Relaxed structures from a DFT study of one HF molecule in organosilicate glass (SiCOH) with two methyl groups to three Si (modelled as Si27C18O45H54)

They can include metastable forms, forms that only their symmetry keeps from distorting, and reference structures, such as a clean host or a free molecule. Many lattices were held, and may come from another functional. Learned potentials proposed many of the starting structures, and made any amorphous part.

A cell of the film with one added HF (18 C, 1 F, 55 H, 45 O and 27 Si atoms), relaxed in r2SCAN+rVV10:
146
Lattice="12.1381 -0.1756 0.0355 -0.1779 12.2876 0.3125 0.0369 0.3095 12.2571" pbc="T T T"
H 10.821 5.163 0.275
H 4.049 9.621 0.491
C 4.526 10.609 0.502
O 1.991 11.791 0.568
H 9.313 3.101 0.66
C 9.903 2.199 0.84
O 4.149 1.05 1.014
H 9.21 1.372 1.032
Si 10.697 9.339 0.974
H 5.496 10.519 0.997
O 7.145 4.546 1.094
C 11.336 5.202 1.239
O 4.705 6.822 1.205
O 11.776 10.543 1.224
Si 5.544 1.807 1.26
H 11.992 4.33 1.294
H 8.309 8.97 1.316
H 8.684 10.7 1.315
Si 3.409 11.804 1.336
Si 0.15 6.926 1.428
C 9.037 9.718 1.649
O 11.256 7.989 1.669
O 6.648 0.74 1.801
H 10.481 2.361 1.756
H 10.579 5.117 2.026
O 5.436 3.005 2.357
Si 6.556 4.189 2.592
H 9.027 9.72 2.741
O 1.067 6.753 2.758
Si 4.984 6.802 2.788
O 3.181 11.458 2.909
O 5.802 5.482 3.212
O 5.867 8.103 3.184
O 6.453 10.662 3.221
H 8.476 2.83 3.313
O 2.202 9.062 3.303
O 8.631 0.046 3.356
H 11.444 11.877 3.508
Si 6.856 12.217 3.457
O 3.585 6.816 3.592
C 7.899 3.665 3.722
Si 2.123 7.493 3.718
H 8.588 4.496 3.911
H 0.392 1.564 3.965
Si 2.959 10.308 4.007
H 2.102 2.003 4.088
Si 5.885 9.426 4.101
H 10.912 10.31 4.099
H 0.858 3.238 4.323
O 6.258 0.499 4.445
H 10.906 5.962 4.376
C 11.04 11.36 4.383
C 1.106 2.186 4.508
O 4.383 9.781 4.59
H 7.489 3.343 4.684
H 10.822 7.697 4.702
Si 9.44 12.054 4.947
C 10.932 6.713 5.171
O 1.633 7.377 5.246
H 11.791 11.385 5.178
O 2.117 10.87 5.26
O 9.762 1.187 5.41
O 6.818 9.214 5.401
H 10.067 6.551 5.823
O 8.727 10.968 5.927
Si 5.768 0.339 6.001
H 10.117 4.184 6.056
Si 0.367 6.795 6.09
Si 1.104 1.877 6.326
O 3.994 12.376 6.307
H 5.684 2.732 6.488
O 0.714 5.254 6.482
Si 7.447 10.198 6.555
Si 2.611 11.6 6.638
O 1.677 0.41 6.729
H 3.834 5.509 6.745
Si 10.161 1.874 6.834
C 9.663 3.642 6.89
H 8.581 3.794 6.853
O 11.765 1.777 7.028
C 6.13 1.853 6.968
O 2.033 3.016 7.032
O 6.318 11.308 6.957
H 7.204 2.011 7.086
O 0.267 7.711 7.424
Si 1.731 4.53 7.54
C 3.314 5.458 7.708
H 8.868 8.609 7.674
H 2.322 9.41 7.681
H 10.044 4.084 7.818
O 9.417 1.036 8.009
H 5.689 1.751 7.965
H 3.132 6.483 8.05
C 7.96 9.148 7.965
C 2.803 10.346 7.987
H 7.187 8.411 8.195
H 3.856 10.109 8.181
H 3.98 4.975 8.432
O 0.906 4.463 8.941
H 8.19 9.72 8.867
H 2.294 10.631 8.919
H 9.777 6.884 8.953
Si -0.053 7.906 8.996
O 11.783 9.321 9.231
H 3.627 11.781 9.375
Si 9.449 0.386 9.491
H 7.268 4.174 9.593
H 10.891 5.647 9.567
C 10.652 6.715 9.591
H 6.976 11.794 9.648
O 10.111 11.276 9.725
F 4.193 12.443 9.721
O 1.301 7.529 9.815
H 2.149 1.793 10.026
H 6.318 7.736 10.081
H 3.392 3.038 10.173
H 7.202 1.007 10.263
H 8.174 5.45 10.419
Si 11.244 10.327 10.362
C 7.557 12.356 10.386
O 10.215 1.404 10.493
Si 1.16 3.993 10.478
C 7.768 4.44 10.532
C 2.44 2.687 10.588
H 10.368 6.989 10.613
H 8.605 3.749 10.666
O 0.325 11.409 10.925
O 11.856 3.359 11.115
Si 1.891 6.907 11.181
O 3.477 7.204 11.178
C 6.216 7.937 11.151
O 1.624 5.321 11.302
H 5.991 9 11.277
H 7.561 11.787 11.324
H 2.627 2.392 11.624
O 5.261 5.293 11.6
H 7.186 7.739 11.622
O 10.627 9.461 11.601
Si 11.056 2.074 11.703
H 4.724 11.231 11.722
Si 6.56 4.35 11.911
Si 4.903 6.867 11.867
O 6.082 2.796 12.125
O 0.029 1.196 12.213
O 1.168 7.623 12.441
Si 0.484 12.01 12.437

A cell of the film with one added HF (18 C, 1 F, 55 H, 45 O and 27 Si atoms), relaxed in r2SCAN+rVV10:
146
Lattice="12.1381 -0.1756 0.0355 -0.1779 12.2876 0.3125 0.0369 0.3095 12.2571" pbc="T T T"
H 10.828 5.186 0.256
H 4.065 9.613 0.467
C 4.545 10.599 0.475
O 2.017 11.795 0.53
H 9.331 3.1 0.67
C 9.933 2.206 0.85
O 4.179 1.041 0.99
Si 10.719 9.356 0.972
H 5.514 10.507 0.973
H 9.251 1.373 1.056
O 7.15 4.558 1.105
C 11.342 5.219 1.221
O 4.669 6.794 1.222
O 11.803 10.558 1.213
Si 5.571 1.8 1.251
H 11.995 4.345 1.274
H 8.329 9.002 1.306
H 8.718 10.728 1.329
Si 3.431 11.799 1.305
Si 0.164 6.936 1.423
C 9.062 9.74 1.65
O 11.279 8.006 1.668
O 6.675 0.733 1.793
H 10.521 2.381 1.757
H 10.582 5.132 2.006
O 5.45 2.994 2.352
Si 6.56 4.185 2.599
H 9.049 9.727 2.742
O 1.074 6.747 2.756
Si 4.972 6.789 2.801
O 3.191 11.449 2.876
O 5.795 5.47 3.224
O 5.859 8.094 3.179
O 6.454 10.653 3.208
H 8.488 2.837 3.311
O 2.208 9.057 3.288
O 8.635 0.024 3.375
H 11.435 11.837 3.516
Si 6.863 12.206 3.452
O 3.582 6.809 3.621
C 7.904 3.664 3.727
Si 2.121 7.494 3.721
H 8.585 4.499 3.923
H 0.356 1.55 3.971
Si 2.961 10.31 3.983
H 2.058 2.024 4.076
Si 5.881 9.421 4.091
H 10.907 10.276 4.129
H 0.792 3.233 4.326
O 6.25 0.494 4.428
H 10.903 5.974 4.363
C 11.037 11.33 4.399
C 1.063 2.185 4.507
O 4.381 9.785 4.579
H 7.496 3.331 4.686
H 10.803 7.702 4.716
Si 9.441 12.03 4.967
C 10.921 6.712 5.17
O 1.615 7.396 5.246
O 2.115 10.886 5.226
H 11.795 11.363 5.187
O 9.767 1.165 5.427
O 6.812 9.212 5.393
H 10.056 6.532 5.817
O 4.163 0.098 5.98
Si 5.759 0.343 5.985
H 10.121 4.164 6.024
O 8.728 10.948 5.951
Si 0.356 6.796 6.087
Si 1.09 1.873 6.323
H 5.672 2.736 6.47
O 0.714 5.253 6.465
Si 7.429 10.191 6.558
Si 2.605 11.601 6.613
O 1.668 0.405 6.714
H 3.829 5.507 6.702
Si 10.158 1.87 6.843
H 8.587 3.8 6.838
C 6.124 1.859 6.947
C 9.668 3.641 6.871
O 6.306 11.312 6.944
O 11.761 1.77 7.049
O 2.027 3.012 7.018
H 7.198 2.021 7.058
O 0.257 7.7 7.428
Si 1.735 4.53 7.52
H 2.339 9.395 7.633
C 3.323 5.452 7.672
H 8.713 8.484 7.678
H 10.059 4.098 7.788
H 5.69 1.757 7.948
O 9.405 1.053 8.027
H 3.15 6.475 8.024
C 7.888 9.138 7.981
C 2.8 10.336 7.951
H 3.854 10.117 8.158
H 7.043 8.507 8.268
H 3.997 4.96 8.382
O 0.919 4.476 8.927
H 8.217 9.712 8.851
H 2.274 10.607 8.879
H 9.788 6.874 8.974
Si -0.048 7.91 9
O 11.785 9.326 9.225
H 3.574 11.788 9.377
Si 9.444 0.385 9.501
H 7.293 4.213 9.6
H 10.907 5.653 9.608
C 10.664 6.72 9.614
H 6.968 11.807 9.645
O 10.107 11.276 9.717
F 4.138 12.454 9.717
O 1.314 7.546 9.812
H 2.169 1.807 10.022
H 3.402 3.061 10.168
H 6.43 7.688 10.168
H 7.203 0.99 10.309
H 8.187 5.484 10.445
Si 11.248 10.336 10.354
C 7.554 12.344 10.398
O 10.213 1.391 10.513
Si 1.165 4.003 10.464
C 7.788 4.47 10.544
C 2.451 2.705 10.582
H 10.379 7.011 10.632
H 8.629 3.783 10.673
O 0.328 11.425 10.907
O 11.858 3.362 11.091
Si 1.903 6.916 11.176
O 3.492 7.2 11.169
C 6.246 7.922 11.221
O 1.619 5.332 11.294
H 6.008 8.987 11.297
H 7.562 11.744 11.315
H 2.638 2.415 11.619
O 5.265 5.284 11.61
O 10.641 9.474 11.601
Si 11.071 2.079 11.702
H 4.746 11.218 11.695
H 7.181 7.746 11.766
Si 6.577 4.357 11.918
Si 4.904 6.856 11.886
O 6.118 2.797 12.124
O 0.058 1.211 12.204
O 1.189 7.633 12.441
Si 0.505 12.022 12.418

A cell of the film with one added HF (18 C, 1 F, 55 H, 45 O and 27 Si atoms), relaxed in r2SCAN+rVV10:
146
Lattice="12.1381 -0.1756 0.0355 -0.1779 12.2876 0.3125 0.0369 0.3095 12.2571" pbc="T T T"
O 12.086 0.675 0.061
O 1.108 7.293 0.227
H 10.861 5.071 0.368
H 5.536 10.628 0.633
O 1.968 11.788 0.594
H 9.27 3.068 0.733
C 9.876 2.179 0.926
O 4.136 1.071 0.966
Si 10.668 9.324 0.985
H 9.196 1.349 1.149
O 7.12 4.562 1.118
Si 5.543 1.793 1.248
O 4.628 6.795 1.233
O 11.791 10.483 1.245
Si 3.454 11.805 1.209
C 11.37 5.155 1.333
H 8.261 9.069 1.311
H 12.053 4.307 1.419
H 8.733 10.771 1.401
Si 0.127 6.919 1.476
O 11.183 7.946 1.659
C 9.031 9.754 1.681
O 6.615 0.691 1.785
H 10.468 2.373 1.826
H 10.61 5.07 2.117
O 5.447 2.968 2.37
Si 6.53 4.184 2.609
O 1.034 6.832 2.819
Si 4.93 6.777 2.811
H 9.018 9.696 2.772
O 3.411 11.322 2.757
O 5.715 5.437 3.233
O 5.869 8.044 3.185
O 6.467 10.591 3.159
O 2.184 9.115 3.431
H 11.336 12.069 3.391
Si 6.763 12.158 3.447
O 8.505 0.07 3.482
H 8.382 2.791 3.453
O 3.549 6.85 3.643
C 7.892 3.725 3.744
H 8.649 4.517 3.759
Si 2.094 7.538 3.797
H 10.925 10.447 3.928
H 0.511 1.53 4.003
Si 3.078 10.346 3.978
Si 5.931 9.375 4.085
H 2.171 2.101 4.205
C 11.018 11.485 4.259
O 6.007 0.354 4.375
H 0.825 3.226 4.423
H 10.917 5.903 4.38
C 1.148 2.191 4.59
O 4.448 9.751 4.627
H 10.802 7.634 4.717
H 7.514 3.609 4.763
H 11.817 11.509 5.006
Si 9.43 12.062 4.969
O 2.329 11.158 5.147
C 10.915 6.648 5.181
O 1.597 7.38 5.321
O 6.911 9.181 5.352
O 9.736 1.167 5.483
H 10.04 6.47 5.813
O 8.862 10.88 5.937
Si 5.836 0.305 6.002
H 10.117 4.138 6.017
Si 0.331 6.751 6.134
O 4.263 0.142 6.415
Si 1.117 1.845 6.401
H 7.408 2.118 6.375
H 5.73 2.689 6.48
O 0.717 5.215 6.513
Si 7.544 10.14 6.525
C 6.413 1.875 6.749
Si 2.658 11.6 6.681
O 1.709 0.384 6.797
Si 10.168 1.862 6.895
C 9.737 3.649 6.917
H 3.824 5.476 6.862
O 6.444 11.288 6.895
H 8.663 3.84 6.99
O 11.768 1.707 7.082
O 2.024 2.989 7.128
O 0.164 7.639 7.478
Si 1.703 4.508 7.611
H 8.756 8.384 7.641
H 3.633 9.571 7.606
H 1.864 9.521 7.663
H 6.462 1.806 7.84
H 10.23 4.115 7.779
C 3.278 5.442 7.811
C 2.735 10.164 7.812
C 7.972 9.082 7.953
H 4.299 0.595 8.125
O 9.394 1.077 8.083
H 3.086 6.472 8.129
H 7.103 8.501 8.271
H 3.924 4.972 8.562
H 8.351 9.655 8.803
H 2.756 10.479 8.86
O 0.835 4.444 8.988
F 4.422 0.682 9.062
H 9.701 6.884 9.095
Si 12.024 7.695 9.088
O 11.748 9.292 9.261
Si 9.413 0.361 9.533
H 7.271 4.208 9.615
H 6.968 11.711 9.633
H 10.819 5.632 9.669
C 10.596 6.703 9.699
O 10.099 11.27 9.712
O 1.248 7.491 9.853
H 2.089 1.757 10.093
H 6.33 7.637 10.137
H 3.323 3.008 10.215
H 7.136 0.893 10.302
H 8.139 5.506 10.448
Si 11.219 10.322 10.374
C 7.524 12.269 10.393
Si 1.091 3.964 10.524
O 10.141 1.343 10.597
C 2.373 2.664 10.638
C 7.76 4.486 10.556
H 8.616 3.818 10.692
H 10.356 6.982 10.731
O 0.289 11.408 10.947
O 11.788 3.318 11.157
Si 1.844 6.874 11.217
O 3.431 7.156 11.193
C 6.176 7.9 11.188
H 5.934 8.964 11.239
H 7.542 11.665 11.308
O 1.554 5.292 11.351
H 4.668 11.434 11.434
O 5.226 5.265 11.636
O 10.576 9.474 11.613
H 2.563 2.393 11.68
H 7.126 7.742 11.712
Si 11.006 2.036 11.777
Si 6.553 4.358 11.931
Si 4.853 6.837 11.897
O 6.118 2.791 12.135
H 4.122 10.043 12.391
C 4.575 11.04 12.452
Si 0.463 11.985 12.464

A cell of the film with one added HF (18 C, 1 F, 55 H, 45 O and 27 Si atoms), relaxed in r2SCAN+rVV10:
146
Lattice="12.2926 -0.1886 -0.4651 -0.1906 12.2777 -0.1508 -0.4662 -0.141 12.1896" pbc="T T T"
O 9.97 8.095 -0.349
O 10.956 10.532 -0.238
Si 2.253 11.381 -0.157
O 10.408 2.656 -0.134
Si 6.27 10.023 -0.09
Si 5.096 0.483 0.164
Si 3.574 8.598 0.154
H 8.73 12.11 0.3
H 10.839 5.357 0.384
Si 11.796 2.142 0.548
H 9.079 5.212 0.528
O 5.097 9.058 0.47
O 3.622 0.017 0.632
O 5.435 3.612 0.716
O 7.954 2.739 0.802
F 0.771 6.765 0.909
Si 11.831 11.331 0.851
O 1.097 11.363 0.949
O 11.587 0.6 1.028
C 9.977 5.623 1
Si 9.814 7.432 1.13
O 7.314 10.215 1.13
H 1.526 7.279 1.207
O 5.914 1.129 1.41
Si 6.504 2.659 1.501
O 2.837 8.166 1.566
O 8.324 7.83 1.694
H 10.089 5.143 1.973
H 0.248 4.387 2.151
O 10.889 8.14 2.16
Si 7.869 9.258 2.32
O 11.624 10.704 2.324
C 0.012 3.36 2.448
H 11.521 3.206 2.747
H 2.665 0.612 2.924
H 0.907 2.922 2.904
O 6.618 3.089 3.042
Si 10.757 9.525 3.027
O 9.182 9.957 2.968
H 7.613 0.135 3.071
H 3.581 3.293 3.125
Si 3.052 8.313 3.203
O 4.511 7.698 3.539
O 6.757 9.072 3.459
H 4.147 4.908 3.575
O 2.962 9.88 3.6
H 0.742 7.561 3.659
H 9.018 4.516 3.844
H 1.91 6.242 3.787
C 4.033 3.879 3.933
H 1.369 0.13 4.039
C 2.435 0.371 3.966
C 1.746 7.303 4.008
C 7.774 0.203 4.151
H 8.357 1.109 4.348
Si 5.905 7.992 4.326
O 4.865 11.555 4.266
H 8.183 11.622 4.305
Si 5.686 3.21 4.39
O 6.741 6.603 4.387
Si 3.272 11.254 4.421
H 2.633 1.253 4.584
H 9.72 5.962 4.593
H 3.341 3.882 4.781
C 9.106 5.075 4.781
C 11.334 9.343 4.762
Si 6.189 0.246 5.071
O 5.569 1.759 5.106
H 1.781 7.426 5.096
H 10.884 8.474 5.253
H 0.13 9.43 5.271
H 11.059 10.236 5.334
O 6.473 4.195 5.41
Si 7.423 5.514 5.383
H 9.63 4.441 5.504
C 5.571 8.626 6.013
H 4.946 9.52 5.986
O 2.954 10.998 5.997
O 6.273 12.036 6.449
H 6.5 8.875 6.532
H 8.252 2.23 6.647
H 5.058 7.862 6.61
H 4.252 5.082 6.752
O 7.471 6.124 6.879
H 11.472 0.638 7.62
H 3.292 3.826 7.563
Si 2.936 11.025 7.616
H 9.168 1.125 7.687
C 8.67 2.099 7.65
C 3.862 4.748 7.719
H 9.428 2.874 7.805
H 1.374 9.145 7.805
H 3.055 8.598 7.934
Si 5.965 11.761 8.007
H 3.175 5.514 8.095
H 11.25 11.273 8.129
O 2.131 -0.056 8.243
C 2.356 9.389 8.228
O 4.419 11.347 8.204
O 6.264 3.344 8.41
C 11.691 0.037 8.508
Si 7.464 6.423 8.472
O 6.92 10.573 8.539
H 9.853 5.933 8.635
O 7.437 8.031 8.653
Si 7.313 2.21 8.894
Si 5.232 4.485 8.915
O 6.511 0.801 9.018
O 6.079 5.86 9.125
H 11.254 7.885 9.215
H 11.029 0.371 9.316
C 8.973 5.716 9.252
H 2.267 9.377 9.318
H 8.905 4.632 9.377
Si 1.164 0.426 9.451
H 11.657 4.085 9.542
Si 7.444 9.395 9.497
H 0.942 4.984 9.622
O 1.491 1.985 9.786
C 11.569 8.588 9.993
H -0.192 9.603 9.979
O 8.96 9.721 9.953
H 9.144 6.146 10.244
H 3.716 7.264 10.312
O 7.885 2.628 10.368
O 4.622 4.042 10.351
C 0.351 4.518 10.417
O 1.28 11.804 10.621
H 2.048 6.873 10.796
O 6.493 9.228 10.801
H 9.176 -0.168 11.035
Si 1.163 2.99 11.031
Si 10.116 9.168 10.955
H -0.022 8.254 11.116
H 7.426 -0.123 11.202
O 4.479 1.519 11.236
H 0.213 5.249 11.22
C 3.06 7.058 11.166
Si 4.15 3.098 11.547
H 3.421 6.142 11.644
O 5.204 11.319 11.636
C 8.361 0.186 11.671
Si 8.419 2.007 11.781
O 2.569 3.311 11.8
O 2.308 9.737 11.75
O 0.2 2.187 12.065

A cell of the film with one added HF (18 C, 1 F, 55 H, 45 O and 27 Si atoms), relaxed in r2SCAN+rVV10:
146
Lattice="12.2926 -0.1886 -0.4651 -0.1906 12.2777 -0.1508 -0.4662 -0.141 12.1896" pbc="T T T"
Si 6.303 10.091 -0.305
O 11.058 10.447 -0.277
C 3.134 7.04 -0.205
O 10.513 2.562 -0.054
Si 2.201 11.341 -0.081
O 5.197 8.967 -0.006
Si 5.049 0.514 0.08
H 8.941 5.228 0.09
H 2.129 6.793 0.149
H 3.826 6.313 0.235
H 10.687 5.261 0.33
Si 3.624 8.731 0.299
H 8.795 12.043 0.259
O 0.848 2.472 0.381
O 3.587 0.037 0.579
O 5.535 3.652 0.621
Si 11.804 2.058 0.808
O 8.013 2.667 0.773
C 9.733 5.573 0.763
Si 9.629 7.386 0.936
Si 11.859 11.192 0.907
O 7.2 10.277 1.038
O 11.64 0.467 1.096
O 1.153 11.204 1.136
O 5.887 1.149 1.323
Si 6.54 2.65 1.427
O 8.134 7.832 1.427
H 9.603 5.053 1.714
O 3.351 8.992 1.872
O 10.69 7.994 2.038
H 12.051 4.043 2.243
Si 7.693 9.218 2.161
O 11.498 10.522 2.33
C 11.933 2.967 2.401
H 2.588 0.45 2.917
H 1.896 6.42 2.894
O 9.013 9.806 2.909
H 7.489 0.085 2.977
H 11.036 2.813 3.011
O 6.645 3.096 2.965
H 3.593 3.379 3.041
H 0.722 7.743 2.971
Si 10.58 9.344 2.969
O 6.522 8.98 3.223
H 0.504 2.799 3.436
C 1.624 7.334 3.435
Si 3.047 8.497 3.385
H 4.194 4.989 3.485
C 4.066 3.96 3.841
H 9.037 4.522 3.806
O 4.347 7.676 3.929
C 7.686 0.155 4.05
C 2.354 0.353 3.98
H 1.288 0.125 4.083
H 8.318 1.032 4.226
H 8.063 11.548 4.196
Si 5.698 3.246 4.299
O 2.786 9.826 4.285
O 4.782 11.562 4.318
O 6.734 6.636 4.373
Si 5.875 8.018 4.365
H 2.55 1.313 4.471
H 9.717 6.011 4.482
H 1.38 7.042 4.462
H 3.382 3.982 4.696
C 9.125 5.121 4.718
C 11.129 9.07 4.698
Si 3.195 11.358 4.66
Si 6.137 0.28 5.023
O 5.529 1.796 5.001
H 10.605 8.234 5.172
H -0.087 9.068 5.204
O 6.514 4.194 5.336
Si 7.438 5.53 5.33
H 10.926 9.971 5.288
H 9.678 4.526 5.453
C 5.872 8.835 6
H 5.255 9.734 5.953
H 6.875 9.132 6.316
O 3.006 11.556 6.258
O 6.48 -0.097 6.568
H 8.387 2.241 6.629
H 4.482 5.187 6.691
O 7.479 6.112 6.843
H 5.456 8.185 6.776
H 11.825 0.545 7.355
H 3.553 3.843 7.384
C 8.828 2.144 7.627
C 4.063 4.785 7.617
H 2.902 8.793 7.646
H 9.353 1.185 7.67
H 11.71 11.137 7.746
H 9.568 2.941 7.751
H 1.314 9.566 7.797
Si 3.099 11.22 7.838
H 3.321 5.497 7.995
Si 6.137 11.811 7.975
C 11.92 -0.099 8.235
C 2.346 9.579 8.167
O 7.225 10.669 8.35
O 4.655 11.281 8.31
O 6.461 3.415 8.448
H 9.938 5.841 8.443
Si 7.581 6.463 8.415
O 7.555 8.068 8.588
O 2.498 0.133 8.771
H 11.04 0.051 8.87
Si 7.492 2.244 8.892
Si 5.36 4.512 8.883
O 6.673 0.847 9.008
C 9.099 5.727 9.14
O 6.197 5.92 9.148
H 2.344 9.329 9.231
H 11.446 7.681 9.306
F 4.43 7.785 9.331
Si 7.67 9.486 9.345
H 8.977 4.662 9.353
H 5.144 7.148 9.37
Si 1.17 0.455 9.636
O 9.219 9.718 9.758
H 11.464 4.049 9.973
H 0.668 5.066 9.96
C 11.732 8.451 10.03
H -0.02 9.425 9.962
O 1.222 2.02 10.067
H 9.368 6.218 10.078
O 4.663 4.086 10.278
O 8.084 2.628 10.367
O 6.751 9.463 10.664
C 0.167 4.541 10.78
O 0.973 11.814 10.831
H 2.702 6.78 10.898
Si 10.243 9.116 10.869
H 9.241 -0.228 10.992
H 7.489 -0.138 11.173
O 4.415 1.572 11.175
H 0.139 8.189 11.206
Si 1.113 3.057 11.315
Si 4.178 3.163 11.493
O 5.165 11.378 11.503
C 8.436 0.135 11.638
H 0.031 5.253 11.599
O 9.475 7.931 11.682
O 2.317 9.75 11.697
Si 8.527 1.95 11.787
O 2.621 3.446 11.799

A cell of the film with one added HF (18 C, 1 F, 55 H, 45 O and 27 Si atoms), relaxed in r2SCAN+rVV10:
146
Lattice="12.2926 -0.1886 -0.4651 -0.1906 12.2777 -0.1508 -0.4662 -0.141 12.1896" pbc="T T T"
O 11.074 10.461 -0.257
C 3.075 7.065 -0.196
O 5.148 8.968 -0.147
O 10.488 2.589 -0.035
H 9.023 5.225 0.015
Si 2.154 11.371 -0.004
Si 5.008 0.556 0.095
H 3.75 6.32 0.24
H 2.064 6.839 0.156
O 0.815 2.456 0.316
H 10.76 5.291 0.309
Si 3.607 8.745 0.31
H 8.768 12.093 0.322
O 3.545 0.086 0.605
O 5.498 3.686 0.64
C 9.787 5.58 0.715
Si 11.798 2.077 0.791
O 7.982 2.712 0.785
Si 9.641 7.389 0.895
O 7.164 10.234 0.963
Si 11.829 11.217 0.952
O 11.616 0.494 1.111
O 1.136 11.233 1.238
O 5.86 1.183 1.331
Si 6.51 2.687 1.44
O 8.128 7.802 1.357
H 9.639 5.05 1.659
O 3.46 8.975 1.901
O 10.674 8.016 2.01
Si 7.655 9.176 2.09
C 11.997 3.006 2.365
O 11.421 10.553 2.364
H -0.162 4.267 2.654
H 1.904 6.424 2.834
H 0.745 7.765 2.888
O 8.943 9.778 2.873
H 7.416 0.058 2.972
H 11.119 2.878 3.007
O 6.614 3.128 2.978
Si 10.518 9.344 2.97
H 2.492 0.475 3.092
H 3.557 3.411 3.067
O 6.452 8.911 3.111
H 0.58 2.829 3.376
C 1.626 7.337 3.374
Si 3.06 8.487 3.398
H 4.168 5.021 3.497
H 9.013 4.503 3.796
C 4.037 3.995 3.86
C 7.625 0.133 4.043
O 4.327 7.669 4.018
C 2.28 0.344 4.156
H 8.278 0.999 4.206
H 7.989 11.524 4.204
H 1.218 0.106 4.27
Si 5.666 3.271 4.311
O 6.732 6.608 4.342
Si 5.889 7.997 4.332
O 2.751 9.813 4.283
H 1.343 7.038 4.389
O 4.726 11.565 4.379
H 9.719 5.972 4.493
H 2.483 1.29 4.67
H 3.358 4.025 4.718
C 9.112 5.089 4.716
C 11.051 9.025 4.691
Si 3.152 11.32 4.748
Si 6.093 0.301 5.027
O 5.479 1.811 4.987
H 10.485 8.208 5.149
H -0.176 8.963 5.186
Si 7.431 5.524 5.331
H 10.883 9.92 5.299
O 6.491 4.197 5.361
H 9.653 4.476 5.445
C 6.024 8.877 5.928
H 5.434 9.794 5.891
H 7.061 9.146 6.146
O 2.999 11.402 6.364
F 9.206 11.029 6.468
O 6.442 -0.034 6.585
H 8.342 2.26 6.641
H 4.484 5.253 6.717
O 7.478 6.145 6.825
H 5.658 8.263 6.755
H 8.519 10.903 7.12
H 11.936 0.504 7.321
H 3.533 3.927 7.412
C 8.795 2.179 7.635
C 4.064 4.857 7.645
H 9.35 1.236 7.669
H 9.512 2.998 7.746
H 11.733 11.107 7.725
H 3.21 8.634 7.767
Si 3.168 11.069 7.935
H 3.333 5.579 8.025
H 1.552 9.222 7.95
Si 6.163 11.828 7.977
O 7.332 10.696 8.243
C 2.583 9.362 8.294
H 9.968 5.903 8.372
Si 7.589 6.476 8.408
O 4.739 11.194 8.356
O 6.381 3.372 8.471
O 7.587 8.092 8.57
C -0.313 0.058 8.677
H 11.077 0.058 8.804
O 2.547 -0.077 8.919
Si 7.468 2.259 8.912
Si 5.365 4.558 8.909
O 6.702 0.823 9.053
C 9.145 5.763 9.082
O 6.257 5.903 9.158
H 11.425 7.774 9.236
H 9.042 4.692 9.277
Si 7.691 9.508 9.312
H 2.618 9.143 9.365
Si 1.191 0.381 9.679
H 11.462 3.961 9.848
H 0.667 4.957 9.805
O 9.211 9.775 9.782
H 9.425 6.236 10.027
C 11.731 8.508 9.988
H -0.018 9.501 9.951
O 1.318 1.958 10.053
O 4.639 4.14 10.299
O 8.063 2.651 10.383
O 6.672 9.57 10.545
C 0.161 4.473 10.647
H 2.633 6.793 10.907
Si 10.256 9.153 10.867
O 0.883 11.815 10.919
H 9.203 -0.213 11.047
H 0.138 8.21 11.138
H 7.452 -0.113 11.239
O 4.388 1.611 11.187
Si 1.116 3.027 11.264
H 0.016 5.226 11.428
Si 4.154 3.205 11.501
O 5.102 11.412 11.513
O 9.489 7.949 11.648
C 8.404 0.165 11.691
Si 8.5 1.983 11.809
O 2.591 3.476 11.799
O 2.263 9.776 11.776
Si 5.787 9.976 11.819
